Relaxed structures from a DFT study of Cu substituting for Si at the (101) twin boundary in MnP-type NiSi

They can include metastable forms and reference structures, such as a clean host or a free molecule. Learned potentials proposed many of the starting structures, and made any amorphous part.

A periodic cell (CuNi112Si111), relaxed in r2SCAN with the first 40 atoms held:
224
Lattice="6.6893 7.5588 0 -6.6893 7.5588 0 0 0 26.6576" pbc="T T T"
Si -4.18 5.128 0.208
Si 2.509 5.129 0.208
Si -0.836 4.463 0.3
Ni -2.244 6.385 0.345
Ni 0.572 6.385 0.345
Ni 4.445 6.385 0.345
Si -0.836 12.023 0.3
Ni 0.572 13.943 0.345
Ni -2.636 4.137 1.7
Ni 0.964 4.137 1.699
Ni -2.636 11.696 1.7
Ni 0.964 11.696 1.699
Si 0.841 1.821 1.822
Ni -4.182 7.773 1.778
Ni 2.507 7.773 1.778
Si -2.514 9.378 1.822
Si 0.841 9.38 1.822
Si 4.175 9.378 1.822
Ni -0.835 7.816 1.908
Ni 5.854 7.816 1.908
Ni -0.835 4.036 24.75
Ni -0.835 11.595 24.75
Si -2.514 5.599 24.836
Si 0.841 5.6 24.835
Si 4.175 5.599 24.836
Si 0.841 13.159 24.835
Ni 2.507 3.994 24.88
Ni 2.507 11.553 24.88
Ni -5.725 7.917 24.958
Ni -2.636 7.916 24.958
Ni 0.964 7.916 24.958
Ni 4.053 7.916 24.958
Ni -2.244 2.605 26.313
Ni 0.572 2.605 26.313
Ni -2.244 10.165 26.313
Ni 0.572 10.164 26.313
Si -0.836 8.243 26.357
Si 5.853 8.243 26.357
Si -4.18 8.908 26.449
Si 2.509 8.908 26.449
Si -2.503 6.304 2.584
Si 0.834 6.301 2.585
Si 4.181 6.303 2.586
Si 0.83 13.862 2.584
Si -0.836 4.367 3.191
Si -0.835 11.926 3.19
Si 2.508 4.397 3.322
Si 2.508 11.965 3.312
Si -4.181 8.867 3.832
Si 2.507 8.854 3.829
Si -0.835 1.299 3.889
Si -0.836 8.857 3.89
Ni -2.507 2.863 4.02
Ni 0.826 2.867 4.033
Ni -2.5 10.425 4.033
Ni 0.833 10.423 4.021
Ni -4.182 6.613 4.13
Ni -0.832 6.571 4.141
Ni 2.505 6.602 4.137
Ni -0.837 14.131 4.139
Ni -0.842 4.369 5.498
Ni -5.839 8.224 5.466
Ni -2.515 8.222 5.462
Ni 0.846 8.205 5.461
Ni 4.173 8.203 5.451
Ni -0.821 11.927 5.494
Ni 2.509 11.93 5.538
Ni 2.508 4.364 5.554
Si 0.842 5.949 5.707
Si 4.178 5.939 5.685
Si -2.512 5.958 5.677
Si 0.845 13.525 5.688
Si 0.828 2.869 6.314
Si -2.496 10.425 6.308
Si 0.85 10.408 6.288
Si 4.168 10.403 6.28
Si -0.827 8.489 7.042
Si 2.508 8.482 7.042
Si 5.853 8.488 7.031
Si -4.18 8.514 7.05
Si -0.868 5.401 7.612
Si -0.797 12.958 7.604
Si -4.181 5.403 7.652
Si 2.506 5.395 7.707
Ni -0.881 3.126 7.845
Ni -5.842 6.996 7.83
Ni -2.518 6.996 7.788
Ni 0.829 6.983 7.825
Ni 4.189 6.981 7.774
Ni -0.802 10.681 7.849
Ni 2.517 3.144 7.886
Ni 2.517 10.697 7.871
Ni 0.726 4.766 9.106
Ni -2.389 12.287 9.089
Ni -2.504 4.754 9.201
Ni 0.839 12.348 9.194
Ni -4.183 8.521 9.324
Ni -0.81 8.484 9.325
Ni 2.506 8.474 9.31
Ni 5.84 8.476 9.304
Si 0.849 10.05 9.446
Si 0.816 2.519 9.453
Si -2.494 10.09 9.541
Si 4.174 10.053 9.5
Si 4.135 6.848 10.016
Si -2.507 6.968 10.02
Si -5.863 7.008 10.149
Si 0.912 6.887 10.172
Cu 2.524 5.039 10.685
Si -0.843 12.61 10.742
Si -4.181 5.074 10.751
Si -0.818 5.064 10.751
Ni 0.753 3.515 11.445
Ni 0.842 11.102 11.42
Si -0.877 1.948 11.488
Si -0.82 9.521 11.51
Si 2.521 9.549 11.508
Si -4.179 9.631 11.522
Ni -2.505 3.593 11.561
Ni -0.96 7.217 11.635
Ni 5.686 7.208 11.635
Ni -4.052 7.255 11.629
Ni -2.433 11.138 11.626
Ni 2.696 7.285 11.672
Ni -0.578 4.987 13.002
Si -5.865 6.915 13.002
Si 0.865 6.909 12.99
Ni -0.532 12.527 12.989
Ni 2.224 12.544 12.987
Ni 2.144 4.958 13.053
Si 4.135 6.043 13.051
Si -2.518 6.218 13.111
Si 4.174 9.965 13.534
Si -2.505 9.914 13.563
Si 0.842 10.68 13.639
Ni -0.555 1.203 13.664
Si 0.818 3.124 13.657
Ni -0.54 8.738 13.678
Ni -4.475 8.755 13.673
Ni 2.22 8.771 13.685
Ni -0.994 3.431 15.031
Ni 2.636 3.409 15.04
Ni 4.17 7.331 15.05
Ni -0.967 10.983 15.025
Ni 2.646 10.996 15.035
Ni -2.513 7.37 15.096
Si -0.856 13.3 15.144
Si 2.518 5.727 15.164
Si -4.178 5.757 15.152
Si -0.853 5.753 15.159
Ni -5.869 7.308 15.229
Ni 0.847 7.294 15.227
Si -0.851 1.256 15.901
Si -4.196 8.814 15.919
Si -0.823 8.815 15.913
Si 2.511 8.816 15.913
Si 0.823 3.198 16.519
Si 0.836 10.757 16.52
Si -2.505 10.718 16.644
Si -2.515 3.158 16.656
Si 4.179 6.268 17.137
Si -2.511 6.27 17.152
Si 0.837 6.263 17.211
Si 0.828 13.827 17.207
Ni -0.836 4.703 17.358
Ni 2.505 4.698 17.358
Ni -0.833 12.261 17.353
Ni 2.499 12.266 17.354
Ni 0.819 0.995 17.467
Ni -2.506 8.517 17.463
Ni 0.839 8.55 17.47
Ni 4.181 8.512 17.464
Ni 0.829 3.201 18.83
Ni -4.181 6.916 18.781
Ni -0.842 6.911 18.789
Ni 2.515 6.915 18.785
Ni 5.84 6.912 18.787
Ni 0.832 10.761 18.831
Ni -2.513 3.206 18.88
Ni -2.51 10.759 18.872
Si -0.842 1.614 19.026
Si -4.188 9.18 19.003
Si -0.837 9.171 19.022
Si 2.505 9.18 19.01
Si -0.834 4.709 19.63
Si 2.505 4.712 19.623
Si -0.837 12.267 19.625
Si 2.502 12.275 19.623
Si -5.861 6.64 20.355
Si -2.509 6.636 20.36
Si 0.834 6.639 20.357
Si 4.181 6.632 20.363
Si 0.835 2.175 20.963
Si -2.509 9.725 20.976
Si 0.834 9.734 20.964
Si 4.181 9.727 20.98
Ni -4.184 8.144 21.111
Ni 2.507 8.144 21.114
Ni -2.517 4.433 21.2
Ni 0.842 4.435 21.197
Ni -0.835 8.144 21.154
Ni 5.853 8.145 21.155
Ni -2.515 11.989 21.201
Ni 0.839 11.995 21.195
Ni -0.836 2.794 22.518
Ni -4.184 10.388 22.524
Ni -0.837 10.352 22.518
Ni 2.504 10.388 22.523
Ni -5.861 6.645 22.629
Ni -2.506 6.643 22.628
Ni 0.83 6.644 22.63
Ni 4.184 6.644 22.63
Si -4.184 5.081 22.828
Si -0.838 5.08 22.772
Si 2.507 5.08 22.828
Si -0.837 12.638 22.772
Si -4.182 8.181 23.341
Si 2.507 8.181 23.342
Si -0.837 8.145 23.463
Si 5.853 8.147 23.464
Si 0.832 2.522 24.073
Si -2.507 10.082 24.073
Si 0.831 10.081 24.073
Si 4.183 10.083 24.073

A periodic cell (CuNi112Si111), relaxed in r2SCAN with the first 40 atoms held:
224
Lattice="6.6893 7.5588 0 -6.6893 7.5588 0 0 0 26.6576" pbc="T T T"
Si -4.18 5.128 0.208
Si 2.509 5.129 0.208
Si -0.836 4.463 0.3
Ni -2.244 6.385 0.345
Ni 0.572 6.385 0.345
Ni 4.445 6.385 0.345
Si -0.836 12.023 0.3
Ni 0.572 13.943 0.345
Ni -2.636 4.137 1.7
Ni 0.964 4.137 1.699
Ni -2.636 11.696 1.7
Ni 0.964 11.696 1.699
Si 0.841 1.821 1.822
Ni -4.182 7.773 1.778
Ni 2.507 7.773 1.778
Si -2.514 9.378 1.822
Si 0.841 9.38 1.822
Si 4.175 9.378 1.822
Ni -0.835 7.816 1.908
Ni 5.854 7.816 1.908
Ni -0.835 4.036 24.75
Ni -0.835 11.595 24.75
Si -2.514 5.599 24.836
Si 0.841 5.6 24.835
Si 4.175 5.599 24.836
Si 0.841 13.159 24.835
Ni 2.507 3.994 24.88
Ni 2.507 11.553 24.88
Ni -5.725 7.917 24.958
Ni -2.636 7.916 24.958
Ni 0.964 7.916 24.958
Ni 4.053 7.916 24.958
Ni -2.244 2.605 26.313
Ni 0.572 2.605 26.313
Ni -2.244 10.165 26.313
Ni 0.572 10.164 26.313
Si -0.836 8.243 26.357
Si 5.853 8.243 26.357
Si -4.18 8.908 26.449
Si 2.509 8.908 26.449
Si -2.51 6.304 2.585
Si 0.833 6.303 2.584
Si 4.184 6.303 2.586
Si 0.83 13.859 2.585
Si -0.837 4.371 3.19
Si -0.837 11.922 3.201
Si 2.506 4.403 3.312
Si 2.507 11.961 3.313
Si -4.184 8.859 3.835
Si 2.506 8.86 3.833
Si -0.836 1.295 3.885
Si -0.839 8.866 3.886
Ni -2.502 2.863 4.02
Ni 0.825 2.865 4.021
Ni -2.51 10.426 4.033
Ni 0.832 10.426 4.033
Ni -4.188 6.607 4.136
Ni -0.837 6.577 4.136
Ni 2.506 6.608 4.134
Ni -0.836 14.126 4.143
Ni -0.835 4.373 5.498
Ni 2.495 4.368 5.536
Ni -5.851 8.206 5.462
Ni -2.513 8.222 5.462
Ni 0.836 8.225 5.466
Ni 4.178 8.203 5.452
Ni -0.834 11.924 5.513
Ni 2.516 11.929 5.538
Si 4.186 5.939 5.686
Si -2.502 5.959 5.677
Si 0.827 5.966 5.69
Si 0.83 13.508 5.707
Si -2.493 2.846 6.28
Si 0.816 2.851 6.289
Si -2.517 10.425 6.308
Si 0.839 10.429 6.314
Si -4.189 8.495 7.047
Si -0.836 8.51 7.045
Si 2.509 8.495 7.036
Si 5.854 8.478 7.039
Si -4.152 5.41 7.627
Si -0.84 5.396 7.638
Si 2.466 5.409 7.62
Si -0.837 12.949 7.692
Ni -5.851 6.984 7.825
Ni -2.5 6.998 7.789
Ni 0.818 6.997 7.831
Ni 4.171 6.982 7.774
Ni -0.849 3.136 7.867
Ni 2.472 3.127 7.853
Ni -0.847 10.701 7.881
Ni 2.551 10.689 7.85
Ni 4.068 4.729 9.09
Ni 0.939 12.327 9.107
Ni -2.509 4.755 9.203
Ni 0.829 4.791 9.195
Ni -4.206 8.487 9.325
Ni -0.833 8.522 9.324
Ni 2.522 8.477 9.304
Ni 5.858 8.475 9.311
Si 0.823 2.494 9.446
Si -2.522 10.091 9.541
Si 0.855 10.079 9.453
Si 4.187 10.054 9.5
Si 4.227 6.851 10.016
Si -2.509 6.97 10.02
Si 0.843 7.009 10.15
Si -5.933 6.888 10.173
Si -4.2 5.066 10.75
Si 2.515 5.052 10.74
Cu -0.852 12.602 10.69
Si -0.836 5.076 10.753
Ni 0.829 3.544 11.42
Ni 0.919 11.075 11.446
Si -0.851 1.993 11.508
Si -4.199 9.523 11.511
Si 2.547 9.507 11.488
Si -0.84 9.632 11.521
Ni -2.515 3.595 11.562
Ni -4.058 7.218 11.634
Ni 2.674 7.208 11.634
Ni -0.967 7.256 11.631
Ni -2.585 11.14 11.626
Ni 5.665 7.288 11.674
Ni -0.552 4.986 12.988
Ni 2.205 4.968 12.988
Si 4.227 6.043 13.05
Si -5.882 6.911 12.99
Si 0.848 6.916 13.003
Ni 2.25 12.547 13.001
Si -2.501 6.217 13.112
Ni -0.47 12.519 13.056
Si 4.188 9.966 13.534
Si 0.831 3.123 13.639
Si -2.512 9.916 13.564
Ni -0.548 1.214 13.685
Ni -4.476 8.739 13.679
Ni -0.541 8.757 13.673
Ni 2.228 8.763 13.665
Si 0.856 10.683 13.658
Ni -0.973 3.439 15.034
Ni 2.639 3.425 15.027
Ni 4.19 7.331 15.049
Ni -0.964 10.97 15.04
Ni 2.667 10.99 15.033
Si 2.526 5.742 15.143
Ni -2.507 7.371 15.096
Si -4.166 5.753 15.159
Si -0.842 5.758 15.153
Ni -5.865 7.295 15.227
Ni 0.851 7.309 15.229
Si -0.848 13.287 15.165
Si -0.838 1.258 15.912
Si -4.193 8.815 15.915
Si -0.821 8.815 15.918
Si 2.524 8.815 15.902
Si 0.834 3.199 16.52
Si 0.848 10.758 16.519
Si -2.509 10.719 16.644
Si -2.5 3.158 16.657
Si 4.184 6.269 17.137
Si -2.506 6.271 17.152
Si 0.844 6.269 17.207
Si 0.836 13.823 17.212
Ni -0.827 4.708 17.355
Ni 2.506 4.703 17.353
Ni -0.831 12.258 17.358
Ni 2.509 12.263 17.358
Ni 0.831 0.992 17.471
Ni -2.507 8.518 17.463
Ni 4.186 8.512 17.465
Ni 0.852 8.554 17.467
Ni 0.835 3.203 18.832
Ni -4.176 6.915 18.785
Ni -0.837 6.913 18.785
Ni 2.521 6.915 18.782
Ni 5.845 6.912 18.79
Ni 0.838 10.76 18.83
Ni -2.505 3.207 18.881
Ni -2.508 10.76 18.872
Si -0.835 1.614 19.025
Si -4.183 9.179 19.008
Si -0.832 9.173 19.017
Si 2.512 9.181 19.012
Si -0.829 4.711 19.628
Si 2.509 4.714 19.621
Si -0.832 12.266 19.628
Si 2.506 12.275 19.625
Si -5.857 6.639 20.357
Si -2.504 6.637 20.36
Si 0.838 6.641 20.355
Si 4.185 6.632 20.363
Si 0.838 2.176 20.964
Si -2.505 9.725 20.976
Si 0.837 9.734 20.963
Si 4.184 9.727 20.98
Ni -4.18 8.144 21.113
Ni 2.51 8.144 21.114
Ni -2.512 4.434 21.2
Ni 0.845 4.436 21.195
Ni -0.831 8.146 21.152
Ni 5.857 8.145 21.155
Ni -2.513 11.989 21.201
Ni 0.843 11.994 21.197
Ni -0.834 2.794 22.518
Ni -4.182 10.388 22.524
Ni -0.835 10.353 22.518
Ni 2.506 10.388 22.524
Ni -5.859 6.645 22.63
Ni -2.503 6.644 22.629
Ni 0.832 6.645 22.629
Ni 4.186 6.644 22.631
Si -4.181 5.081 22.828
Si -0.834 5.08 22.772
Si 2.508 5.08 22.828
Si -0.836 12.639 22.773
Si -4.181 8.181 23.341
Si 2.508 8.181 23.342
Si -0.836 8.146 23.462
Si 5.854 8.146 23.464
Si 0.833 2.522 24.073
Si -2.505 10.082 24.073
Si 0.832 10.081 24.073
Si 4.184 10.082 24.073

A periodic cell (CuNi112Si111), relaxed in r2SCAN with the first 40 atoms held:
224
Lattice="6.6893 7.5588 0 -6.6893 7.5588 0 0 0 26.6576" pbc="T T T"
Si -4.18 5.128 0.208
Si 2.509 5.129 0.208
Si -0.836 4.463 0.3
Ni -2.244 6.385 0.345
Ni 0.572 6.385 0.345
Ni 4.445 6.385 0.345
Si -0.836 12.023 0.3
Ni 0.572 13.943 0.345
Ni -2.636 4.137 1.7
Ni 0.964 4.137 1.699
Ni -2.636 11.696 1.7
Ni 0.964 11.696 1.699
Si 0.841 1.821 1.822
Ni -4.182 7.773 1.778
Ni 2.507 7.773 1.778
Si -2.514 9.378 1.822
Si 0.841 9.38 1.822
Si 4.175 9.378 1.822
Ni -0.835 7.816 1.908
Ni 5.854 7.816 1.908
Ni -0.835 4.036 24.75
Ni -0.835 11.595 24.75
Si -2.514 5.599 24.836
Si 0.841 5.6 24.835
Si 4.175 5.599 24.836
Si 0.841 13.159 24.835
Ni 2.507 3.994 24.88
Ni 2.507 11.553 24.88
Ni -5.725 7.917 24.958
Ni -2.636 7.916 24.958
Ni 0.964 7.916 24.958
Ni 4.053 7.916 24.958
Ni -2.244 2.605 26.313
Ni 0.572 2.605 26.313
Ni -2.244 10.165 26.313
Ni 0.572 10.164 26.313
Si -0.836 8.243 26.357
Si 5.853 8.243 26.357
Si -4.18 8.908 26.449
Si 2.509 8.908 26.449
Si -2.506 6.304 2.586
Si 0.832 6.301 2.583
Si 4.183 6.302 2.585
Si 0.832 13.86 2.583
Si -0.836 4.366 3.192
Si -0.835 11.923 3.193
Si 2.507 4.398 3.315
Si 2.507 11.961 3.313
Si -4.185 8.859 3.831
Si 2.507 8.856 3.828
Si -0.838 1.297 3.884
Si -0.834 8.857 3.887
Ni -2.506 2.864 4.021
Ni 0.827 2.863 4.022
Ni -2.504 10.419 4.024
Ni 0.832 10.421 4.023
Ni -4.186 6.605 4.133
Ni -0.833 6.569 4.138
Ni 2.503 6.602 4.13
Ni -0.834 14.125 4.135
Ni 4.174 8.215 5.437
Ni -0.834 4.364 5.497
Ni 2.503 4.358 5.54
Ni -5.853 8.206 5.455
Ni -2.514 8.21 5.451
Ni 0.849 8.206 5.455
Ni -0.829 11.917 5.498
Ni 2.507 11.922 5.538
Si -2.507 5.945 5.677
Si 0.839 5.947 5.699
Si 4.182 5.938 5.663
Si 0.832 13.505 5.699
Si -2.507 2.849 6.287
Si 0.82 2.848 6.297
Si -2.507 10.415 6.292
Si 0.846 10.407 6.298
Si -4.188 8.487 7.025
Si -0.83 8.482 7.02
Si 2.514 8.482 7.048
Si 5.848 8.477 7.042
Si -0.842 5.383 7.637
Si -4.18 5.39 7.65
Si 2.528 5.403 7.665
Ni 4.18 6.971 7.697
Si -0.86 12.955 7.651
Ni -5.854 6.969 7.814
Ni -2.51 6.976 7.779
Ni 0.831 6.969 7.814
Ni -0.835 10.683 7.846
Ni -0.856 3.128 7.859
Ni 2.503 3.126 7.851
Ni 2.525 10.69 7.864
Ni -2.507 4.706 9.198
Ni 0.842 4.78 9.183
Ni -2.507 12.23 9.156
Ni 0.825 12.339 9.183
Ni -0.747 0.948 9.308
Ni -4.193 8.472 9.294
Ni -0.824 8.471 9.294
Ni 2.417 8.508 9.309
Si 0.857 2.513 9.445
Si 0.813 10.073 9.445
Si 4.18 9.946 9.5
Si -2.508 10.023 9.478
Si -2.509 6.925 10.006
Cu 4.18 6.951 10.045
Si -5.855 6.968 10.128
Si 0.835 6.967 10.128
Si -4.187 5.029 10.739
Si -0.831 5.03 10.74
Si 2.56 5.139 10.721
Si -0.889 12.699 10.722
Ni 0.874 3.562 11.418
Ni 0.796 11.122 11.418
Si -0.819 1.968 11.496
Ni -2.509 3.55 11.518
Si -4.168 9.53 11.503
Si -0.852 9.53 11.503
Si 2.487 9.528 11.496
Ni -2.51 11.142 11.506
Ni -4.052 7.209 11.623
Ni -0.967 7.21 11.624
Ni 2.503 7.236 11.695
Ni 5.856 7.236 11.696
Ni -0.606 4.961 12.983
Ni 2.281 4.981 12.982
Ni -0.612 12.54 12.982
Ni 2.277 12.52 12.982
Si -2.509 6.284 13.139
Si 4.179 6.378 13.066
Si -5.814 6.87 13.078
Si 0.796 6.87 13.078
Si -2.509 10.106 13.517
Si 4.18 10.053 13.525
Si 0.85 3.126 13.62
Si 0.822 10.685 13.62
Ni -0.571 1.22 13.692
Ni -4.412 8.759 13.681
Ni -0.607 8.759 13.681
Ni 2.242 8.779 13.692
Ni -0.95 3.445 15.038
Ni 2.633 3.456 15.038
Ni -0.962 11.016 15.036
Ni 2.621 11.003 15.039
Si 2.519 5.779 15.134
Ni -2.511 7.361 15.14
Ni 4.179 7.39 15.118
Si -0.851 13.338 15.135
Si -4.179 5.757 15.153
Si -0.842 5.758 15.153
Ni -5.842 7.336 15.257
Ni 0.823 7.336 15.257
Si -0.825 1.285 15.926
Si -4.177 8.85 15.92
Si -0.84 8.85 15.919
Si 2.497 8.843 15.927
Si 0.843 3.218 16.533
Si 0.827 10.777 16.533
Si -2.508 3.182 16.644
Si -2.508 10.743 16.651
Si -2.509 6.273 17.174
Si 0.836 6.28 17.222
Si 4.181 6.286 17.153
Si 0.835 13.839 17.222
Ni -0.827 4.711 17.362
Ni 2.507 4.723 17.362
Ni -0.835 12.281 17.362
Ni 2.499 12.27 17.362
Ni 0.842 1.009 17.478
Ni -2.507 8.532 17.472
Ni 4.183 8.537 17.469
Ni 0.827 8.568 17.478
Ni 0.836 3.212 18.84
Ni -4.176 6.924 18.793
Ni -0.844 6.92 18.797
Ni 2.515 6.927 18.79
Ni 5.844 6.923 18.794
Ni 0.83 10.77 18.84
Ni -2.509 3.212 18.876
Ni -2.509 10.772 18.88
Si -0.836 1.624 19.027
Si -4.181 9.189 19.018
Si -0.839 9.181 19.031
Si 2.505 9.191 19.013
Si -0.834 4.714 19.633
Si 2.507 4.724 19.628
Si -0.835 12.277 19.632
Si 2.505 12.279 19.628
Si -5.858 6.647 20.361
Si -2.507 6.64 20.367
Si 0.833 6.647 20.361
Si 4.183 6.642 20.366
Si 0.836 2.181 20.969
Si -2.507 9.733 20.983
Si 0.835 9.74 20.968
Si 4.182 9.733 20.98
Ni -4.181 8.15 21.118
Ni 2.508 8.151 21.117
Ni -2.515 4.438 21.205
Ni 0.843 4.442 21.2
Ni -0.835 8.151 21.16
Ni 5.855 8.152 21.158
Ni -2.514 11.998 21.206
Ni 0.841 12.001 21.2
Ni -0.837 2.797 22.52
Ni 2.506 2.833 22.527
Ni -0.836 10.356 22.521
Ni 2.506 10.391 22.526
Ni -5.859 6.648 22.633
Ni -2.505 6.647 22.634
Ni 0.83 6.648 22.633
Ni 4.185 6.647 22.633
Si -4.182 5.084 22.831
Si -0.837 5.083 22.775
Si 2.507 5.084 22.831
Si -0.837 12.643 22.775
Si -4.182 8.184 23.345
Si 2.508 8.184 23.344
Si -0.836 8.149 23.466
Si 5.853 8.149 23.466
Si 0.832 2.523 24.074
Si -2.506 10.083 24.075
Si 0.832 10.082 24.074
Si 4.183 10.083 24.074

A periodic cell (CuNi112Si111), relaxed in r2SCAN with the first 40 atoms held:
224
Lattice="6.6893 7.5588 0 -6.6893 7.5588 0 0 0 26.6576" pbc="T T T"
Si -4.18 5.128 0.208
Si 2.509 5.129 0.208
Si -0.836 4.463 0.3
Ni -2.244 6.385 0.345
Ni 0.572 6.385 0.345
Ni 4.445 6.385 0.345
Si -0.836 12.023 0.3
Ni 0.572 13.943 0.345
Ni -2.636 4.137 1.7
Ni 0.964 4.137 1.699
Ni -2.636 11.696 1.7
Ni 0.964 11.696 1.699
Si 0.841 1.821 1.822
Ni -4.182 7.773 1.778
Ni 2.507 7.773 1.778
Si -2.514 9.378 1.822
Si 0.841 9.38 1.822
Si 4.175 9.378 1.822
Ni -0.835 7.816 1.908
Ni 5.854 7.816 1.908
Ni -0.835 4.036 24.75
Ni -0.835 11.595 24.75
Si -2.514 5.599 24.836
Si 0.841 5.6 24.835
Si 4.175 5.599 24.836
Si 0.841 13.159 24.835
Ni 2.507 3.994 24.88
Ni 2.507 11.553 24.88
Ni -5.725 7.917 24.958
Ni -2.636 7.916 24.958
Ni 0.964 7.916 24.958
Ni 4.053 7.916 24.958
Ni -2.244 2.605 26.313
Ni 0.572 2.605 26.313
Ni -2.244 10.165 26.313
Ni 0.572 10.164 26.313
Si -0.836 8.243 26.357
Si 5.853 8.243 26.357
Si -4.18 8.908 26.449
Si 2.509 8.908 26.449
Si -2.507 6.304 2.586
Si 0.835 6.302 2.585
Si 4.183 6.302 2.585
Si 0.828 13.86 2.586
Si -0.835 4.369 3.192
Si -0.838 11.926 3.197
Si 2.509 4.402 3.318
Si 2.507 11.963 3.314
Si -4.184 8.859 3.83
Si 2.508 8.861 3.827
Si -0.838 1.302 3.883
Si -0.835 8.859 3.885
Ni -2.505 2.867 4.023
Ni 0.829 2.866 4.024
Ni -2.506 10.422 4.027
Ni 0.83 10.425 4.024
Ni -4.188 6.607 4.135
Ni -0.832 6.572 4.139
Ni 2.51 6.608 4.136
Ni -0.84 14.132 4.142
Ni -0.83 4.368 5.501
Ni 2.51 4.367 5.548
Ni -5.854 8.214 5.458
Ni -2.513 8.213 5.452
Ni 0.849 8.214 5.458
Ni 4.176 8.211 5.452
Ni -0.836 11.927 5.508
Ni 2.505 11.927 5.542
Si -2.507 5.945 5.674
Si 0.841 5.955 5.698
Si 4.183 5.952 5.699
Si 0.83 13.514 5.698
Si -2.507 2.854 6.287
Si 0.832 2.86 6.297
Si -2.506 10.414 6.294
Si 0.834 10.419 6.296
Si -4.189 8.494 7.025
Si -0.827 8.488 7.02
Si 2.515 8.492 7.032
Si 5.847 8.487 7.028
Si -0.828 5.397 7.638
Si -4.194 5.404 7.651
Si 2.517 5.399 7.667
Si -0.848 12.951 7.653
Ni -5.864 6.983 7.826
Ni -2.51 6.987 7.764
Ni 0.841 6.983 7.826
Ni 4.181 6.978 7.822
Ni -0.847 3.139 7.856
Ni 2.512 3.134 7.865
Ni -0.842 10.69 7.861
Ni 2.516 10.7 7.86
Ni -2.507 4.74 9.18
Ni 4.184 4.747 9.216
Ni 0.852 4.788 9.201
Ni 0.817 12.347 9.201
Ni -4.191 8.491 9.288
Ni -0.825 8.491 9.288
Ni 2.513 8.48 9.288
Ni 5.85 8.48 9.288
Si 0.825 2.492 9.428
Si 0.847 10.051 9.428
Si 4.181 10.048 9.484
Si -2.508 10.052 9.49
Si -2.508 6.953 9.981
Si 4.181 6.945 10.091
Si -5.845 6.989 10.137
Si 0.826 6.988 10.136
Si -4.172 5.059 10.736
Si -0.846 5.058 10.737
Si 2.507 5.06 10.842
Si -0.834 12.619 10.844
Ni 0.782 3.522 11.4
Ni 0.889 11.081 11.401
Si -0.858 1.945 11.49
Si 2.527 9.504 11.49
Si -4.193 9.552 11.495
Si -0.827 9.551 11.495
Ni -2.509 11.136 11.509
Ni -2.51 3.557 11.553
Ni -4.014 7.238 11.612
Ni -1.004 7.237 11.614
Ni 2.555 7.223 11.619
Ni 5.805 7.223 11.621
Ni -0.621 4.962 12.979
Ni 1.941 4.989 13.028
Si -5.795 6.939 13.005
Si 0.779 6.937 13.006
Ni -0.267 12.55 13.03
Ni 2.294 12.521 12.979
Si -2.509 6.26 13.134
Si 4.181 9.88 13.511
Si -2.508 10.084 13.52
Si 0.795 3.087 13.625
Cu 4.181 5.041 13.639
Si 0.878 10.645 13.625
Ni -0.537 1.175 13.669
Ni 2.21 8.732 13.67
Ni -4.414 8.773 13.675
Ni -0.603 8.773 13.674
Ni -1.012 3.405 15.02
Ni 2.597 3.446 15.04
Ni -0.925 11.005 15.038
Ni 2.684 10.964 15.021
Ni 4.18 7.309 15.064
Ni -2.509 7.358 15.134
Si -4.152 5.726 15.152
Si -0.867 5.727 15.153
Si 2.487 5.769 15.157
Ni -5.811 7.315 15.231
Ni 0.793 7.315 15.232
Si -0.817 13.328 15.159
Si -0.85 1.227 15.901
Si -4.179 8.846 15.918
Si -0.838 8.846 15.917
Si 2.523 8.785 15.902
Si 0.802 3.197 16.517
Si 0.869 10.756 16.517
Si -2.507 10.747 16.637
Si -2.507 3.134 16.664
Si 4.181 6.264 17.131
Si -2.508 6.27 17.172
Si 0.826 6.27 17.21
Si 0.847 13.829 17.21
Ni -0.836 4.696 17.362
Ni 2.488 4.708 17.353
Ni -0.815 12.266 17.353
Ni 2.509 12.255 17.362
Ni 0.832 0.998 17.465
Ni -2.507 8.53 17.465
Ni 4.183 8.505 17.481
Ni 0.839 8.557 17.465
Ni 0.828 3.202 18.831
Ni -4.176 6.919 18.788
Ni -0.843 6.916 18.792
Ni 2.516 6.914 18.785
Ni 5.845 6.911 18.79
Ni 0.839 10.76 18.831
Ni -2.509 3.207 18.888
Ni -2.509 10.764 18.869
Si -0.838 1.611 19.025
Si -4.186 9.185 19.007
Si -0.834 9.177 19.02
Si 2.507 9.178 19.011
Si -0.832 4.713 19.633
Si 2.505 4.713 19.62
Si -0.832 12.266 19.625
Si 2.505 12.277 19.628
Si -5.858 6.64 20.358
Si -2.506 6.638 20.364
Si 0.835 6.64 20.357
Si 4.183 6.632 20.361
Si 0.837 2.176 20.963
Si -2.507 9.727 20.976
Si 0.835 9.735 20.962
Si 4.182 9.725 20.981
Ni -4.182 8.146 21.113
Ni 2.507 8.143 21.115
Ni -2.514 4.433 21.201
Ni 0.843 4.436 21.197
Ni -0.833 8.147 21.154
Ni 5.856 8.145 21.156
Ni -2.514 11.991 21.201
Ni 0.841 11.994 21.197
Ni -0.835 2.793 22.517
Ni -4.183 10.388 22.524
Ni -0.836 10.353 22.518
Ni 2.505 10.388 22.523
Ni -5.859 6.645 22.631
Ni -2.505 6.643 22.63
Ni 0.83 6.645 22.631
Ni 4.185 6.643 22.63
Si -4.183 5.081 22.828
Si -0.836 5.08 22.773
Si 2.508 5.081 22.828
Si -0.836 12.639 22.773
Si -4.182 8.181 23.342
Si 2.508 8.18 23.342
Si -0.837 8.146 23.463
Si 5.853 8.146 23.464
Si 0.832 2.522 24.073
Si -2.506 10.082 24.073
Si 0.831 10.081 24.073
Si 4.183 10.083 24.073
